Relaxed surfaces of Sc2Cu2Mg (P4/mbm)

Miller indices refer to the conventional cell with roughly a = 7.2 Å, c = 3.4 Å. A slab's termination, or an adsorbate's site, needn't be the most stable one. Unless it was free, the lattice is the bulk crystal's, which may come from another functional.

A (001) slab (16 Cu, 8 Mg and 16 Sc atoms), relaxed in r2SCAN with the first 20 atoms held:
40
Lattice="7.3889 0 0 0 7.3889 0 0 0 26.5763" pbc="T T F"
Mg 0 0 10.786
Cu 4.628 0.933 10.786
Cu 0.933 2.761 10.786
Mg 3.694 3.694 10.786
Cu 6.456 4.628 10.786
Cu 2.761 6.456 10.786
Sc 2.482 1.212 12.454
Sc 6.177 2.482 12.454
Sc 1.212 4.907 12.454
Sc 4.907 6.177 12.454
Mg 0 0 14.122
Cu 4.628 0.933 14.122
Cu 0.933 2.761 14.122
Mg 3.694 3.694 14.122
Cu 6.456 4.628 14.122
Cu 2.761 6.456 14.122
Sc 2.482 1.212 15.79
Sc 6.177 2.482 15.79
Sc 1.212 4.907 15.79
Sc 4.907 6.177 15.79
Mg 0 0 7.39
Mg 3.694 3.694 7.39
Cu 4.599 0.905 7.498
Cu 0.905 2.789 7.498
Cu 6.484 4.599 7.498
Cu 2.789 6.484 7.498
Sc 2.462 1.232 9.135
Sc 6.157 2.462 9.135
Sc 1.232 4.927 9.135
Sc 4.927 6.157 9.135
Mg 0 0 17.465
Cu 4.625 0.931 17.548
Cu 0.931 2.764 17.548
Mg 3.694 3.694 17.465
Cu 6.458 4.625 17.548
Cu 2.764 6.458 17.548
Sc 2.459 1.236 19.024
Sc 6.153 2.459 19.024
Sc 1.236 4.93 19.024
Sc 4.93 6.153 19.024

A (201) slab (20 Cu, 10 Mg and 20 Sc atoms), relaxed in r2SCAN with the first 18 atoms held:
50
Lattice="7.3889 0 0 0 9.9556 0 0 0 26.0551" pbc="T T F"
Sc 1.212 3.747 10.977
Sc 2.482 8.725 10.977
Cu 0.933 1.037 11.177
Cu 2.761 6.015 11.177
Cu 6.456 4.658 12.402
Cu 4.628 9.636 12.402
Sc 6.177 1.948 12.602
Sc 4.907 6.926 12.602
Mg 3.694 3.966 13.028
Mg 0 8.943 13.028
Sc 2.482 1.005 13.453
Sc 1.212 5.983 13.453
Cu 0.933 3.273 13.653
Cu 2.761 8.251 13.653
Cu 4.628 1.916 14.878
Cu 6.456 6.894 14.878
Sc 6.177 4.184 15.078
Sc 4.907 9.162 15.078
Cu 6.371 0.252 7.734
Cu 4.713 5.23 7.734
Sc 4.797 2.485 7.767
Sc 6.286 7.463 7.767
Mg 7.365 4.412 8.108
Mg 3.718 9.389 8.108
Sc 1.282 1.509 8.576
Sc 2.413 6.487 8.576
Cu 2.723 3.855 8.711
Cu 0.971 8.833 8.711
Cu 6.456 2.35 9.833
Cu 4.627 7.328 9.833
Sc 4.905 4.649 10.185
Sc 6.178 9.627 10.185
Mg 3.701 1.705 10.563
Mg 7.382 6.683 10.563
Mg 0.007 1.248 15.492
Mg 3.688 6.226 15.492
Sc 2.483 3.282 15.87
Sc 1.211 8.26 15.87
Cu 2.761 0.603 16.222
Cu 0.933 5.581 16.222
Cu 4.666 4.076 17.344
Cu 6.418 9.054 17.344
Sc 4.976 1.444 17.479
Sc 6.107 6.422 17.479
Mg 0.024 3.519 17.948
Mg 3.67 8.497 17.948
Sc 1.103 0.468 18.288
Cu 2.676 2.701 18.321
Sc 2.592 5.446 18.288
Cu 1.018 7.679 18.321

A (211) slab (20 Cu, 10 Mg and 20 Sc atoms), relaxed in r2SCAN with the first 17 atoms held:
50
Lattice="8.1071 0 0 -2.7456 9.5695 0 0 0 25.8497" pbc="T T F"
Mg 3.989 5.796 11.357
Sc 5.78 3.231 12.145
Cu 6.212 0.535 12.246
Cu 0.099 7.727 12.234
Mg 0.622 1.978 12.531
Sc 1.04 5.178 12.512
Sc 5.565 8.348 12.549
Cu 3.138 3.421 12.815
Cu -1.602 5.798 12.827
Sc 3.57 0.725 12.916
Mg 2.616 7.729 13.704
Sc 4.407 5.163 14.493
Cu 1.472 0.09 14.582
Cu 4.839 2.467 14.594
Sc 6.937 0.71 14.897
Mg -0.751 3.91 14.878
Sc -0.333 7.11 14.86
Sc -2.362 9 7.543
Cu -1.789 6.327 7.749
Cu 2.83 3.827 7.802
Sc 3.816 1.245 7.902
Sc 0.177 4.326 7.92
Mg 0.662 7.618 7.87
Cu 3.078 9.049 8.207
Cu 1.227 1.882 8.252
Sc 3.644 6.419 8.277
Mg 5.356 3.845 8.971
Sc 7.145 1.286 9.792
Cu 1.509 5.705 9.772
Cu 4.885 8.151 9.884
Sc 2.454 3.208 10.225
Sc -1.153 6.359 10.219
Mg -0.729 9.562 10.174
Cu 4.53 1.438 10.433
Cu -0.203 3.829 10.462
Sc 2.217 8.326 10.597
Sc 2.176 2.67 15.245
Cu 1.77 5.365 15.159
Cu 5.119 7.758 15.215
Mg 3.976 0.132 16.134
Sc 3.007 7.112 16.774
Cu 0.111 2.03 16.968
Cu 3.481 4.424 16.962
Sc 5.598 2.755 17.127
Sc -1.743 9.095 17.136
Mg 5.916 5.897 17.193
Cu 6.486 0.177 17.347
Cu 0.312 7.287 17.342
Sc 0.767 4.624 17.452
Mg 2.614 2.156 18.191

A (111) slab (32 Cu, 16 Mg and 32 Sc atoms), relaxed in r2SCAN:
80
Lattice="8.1071 0 0 -2.7456 15.98 0 0 0 26.1471" pbc="T T F"
Cu 4.376 1.342 7.631
Cu 0.074 15.443 7.6
Sc 1.732 1.963 8.107
Sc 0.245 10.016 8.079
Cu -0.396 3.755 8.324
Cu -1.807 11.751 8.36
Mg 6.795 1.086 8.845
Mg 0.706 13.084 8.826
Mg 2.081 5.096 8.881
Mg 5.433 9.06 8.874
Sc 3.626 11.732 8.944
Sc -2.149 14.451 8.94
Sc 4.978 3.713 8.951
Sc -0.882 6.405 8.97
Cu 4.546 6.405 9.505
Cu 3.199 14.396 9.457
Sc 2.497 8.147 9.847
Sc 3.854 0.146 9.875
Cu -0.145 8.648 10.206
Cu 1.545 10.657 10.19
Cu 1.171 0.728 10.346
Cu 2.861 2.71 10.342
Sc 0.191 3.257 10.736
Sc -1.128 11.218 10.752
Cu 4.875 12.979 10.893
Cu 6.225 4.988 10.956
Sc 3.6 5.004 11.647
Sc 5.806 7.608 11.647
Sc 2.195 12.969 11.616
Sc 4.397 15.578 11.623
Mg 5.376 2.293 11.71
Mg 0.653 6.303 11.671
Mg 3.999 10.272 11.665
Mg -0.733 14.292 11.714
Cu 3.142 7.602 12.383
Cu 1.774 15.595 12.434
Sc 1.032 9.373 12.591
Sc 2.444 1.371 12.653
Cu -0.219 1.852 13.031
Cu 1.498 3.898 13.044
Cu -1.627 9.877 13.104
Cu 0.089 11.923 13.116
Sc 5.534 12.404 13.494
Sc 6.945 4.403 13.556
Cu 3.457 14.161 13.713
Cu 4.835 6.173 13.765
Mg 2.601 11.482 14.437
Mg -2.143 15.463 14.433
Sc 5.782 0.807 14.531
Mg 3.978 3.503 14.483
Sc 2.171 6.167 14.5
Mg -0.783 7.472 14.477
Sc 4.377 8.771 14.5
Sc 0.834 14.177 14.524
Cu 1.752 8.788 15.191
Cu 3.102 0.796 15.254
Sc 0.998 2.558 15.395
Sc -0.321 10.519 15.411
Cu 5.117 11.066 15.806
Cu -1.301 13.047 15.802
Cu 0.015 5.127 15.941
Cu 6.432 3.118 15.957
Sc 5.481 5.628 16.3
Sc 4.124 13.63 16.272
Cu 3.431 7.37 16.642
Cu 2.033 15.359 16.69
Sc 4.351 2.043 17.203
Sc 0.752 7.371 17.177
Sc 3 10.063 17.196
Sc -0.726 15.304 17.207
Mg 7.271 0.691 17.321
Mg 2.544 4.715 17.274
Mg 5.897 8.679 17.266
Mg 1.182 12.69 17.302
Cu 1.677 2.024 17.788
Cu 0.267 10.021 17.823
Sc -1.862 11.812 18.04
Sc -0.375 3.759 18.068
Cu 3.601 12.433 18.517
Cu 5.157 14.313 18.547

A (101) slab (16 Cu, 8 Mg and 16 Sc atoms), relaxed in r2SCAN with the first 15 atoms held:
40
Lattice="7.3889 0 0 0 8.1071 0 0 0 26.9475" pbc="T T F"
Cu 0.933 5.262 11.259
Sc 4.907 0.954 11.373
Sc 1.212 7.904 11.896
Cu 4.628 3.596 12.011
Mg 0 2.746 12.395
Cu 2.761 1.895 12.779
Sc 6.177 5.694 12.894
Sc 2.482 4.537 13.416
Cu 6.456 0.229 13.531
Mg 3.694 7.486 13.915
Cu 0.933 6.635 14.299
Sc 4.907 2.327 14.414
Sc 1.212 1.17 14.937
Cu 4.628 4.969 15.051
Mg 0 4.118 15.435
Cu 6.375 5.315 7.587
Mg 3.718 4.46 7.886
Cu 0.925 3.873 8.265
Sc 4.906 7.516 8.485
Sc 1.216 6.45 8.932
Cu 4.639 2.121 9.034
Mg 0.005 1.345 9.289
Cu 2.755 0.5 9.701
Sc 6.172 4.27 9.904
Sc 2.437 3.124 10.383
Cu 6.469 6.937 10.498
Mg 3.684 6.074 10.897
Cu 2.773 3.302 15.855
Sc 6.163 7.08 15.933
Sc 2.491 5.97 16.427
Cu 6.47 1.668 16.597
Mg 3.693 0.82 16.921
Cu 0.921 8.082 17.412
Sc 4.919 3.722 17.453
Sc 1.254 2.565 17.923
Cu 4.664 6.349 18.104
Mg 0.009 5.582 18.476
Cu 2.684 4.79 18.675
Sc 6.116 0.383 18.803
Sc 2.533 7.403 19.283

A (221) slab (20 Cu, 10 Mg and 20 Sc atoms), relaxed in r2SCAN with the first 19 atoms held:
50
Lattice="9.9556 0 0 4.4717 8.8948 0 0 0 24.4877" pbc="T T F"
Cu 7.533 1.575 10.846
Sc 10.243 1.233 10.856
Cu 11.154 3.808 10.867
Sc 8.444 4.151 10.856
Sc 3.466 5.206 11.564
Mg 3.248 2.003 11.885
Cu 6.177 5.326 11.885
Mg 10.462 6.45 11.885
Cu 4.791 7.574 11.885
Sc 7.501 7.694 12.206
Cu 5.297 0.197 12.902
Cu 8.919 2.43 12.924
Sc 6.208 2.772 12.913
Sc 12.479 8.749 12.913
Sc 11.186 3.828 13.62
Mg 1.012 0.624 13.942
Cu 3.941 3.948 13.942
Mg 8.226 5.071 13.942
Cu 12.511 6.195 13.942
Sc 8.08 8.051 7.586
Mg 0.556 0.397 7.899
Mg 7.818 4.766 7.899
Cu 4.899 1.448 8.014
Cu 10.707 8.174 8.014
Sc 7.604 1.619 8.233
Cu 9.796 2.971 8.758
Sc 2.554 2.617 8.893
Sc 10.699 5.553 8.893
Cu 3.472 5.21 8.97
Sc 5.774 6.629 9.562
Cu 2.603 0.076 9.788
Mg 5.516 3.438 9.788
Cu 8.451 6.739 9.788
Mg 12.763 7.832 9.788
Sc 5.309 0.204 10.228
Sc 5.264 6.314 14.272
Sc 3.918 1.446 14.874
Sc 10.266 7.299 14.874
Cu 7.551 7.724 14.925
Cu 6.607 1.005 15.128
Sc 8.904 2.421 15.582
Cu 1.638 2.559 15.903
Cu 10.236 4.762 15.903
Mg 5.937 3.652 15.99
Mg 13.144 8.112 15.99
Sc 2.965 4.897 16.235
Cu 5.354 6.37 16.822
Cu 9.168 8.721 16.77
Sc 1.82 0.034 16.881
Sc 8.061 6.058 16.881
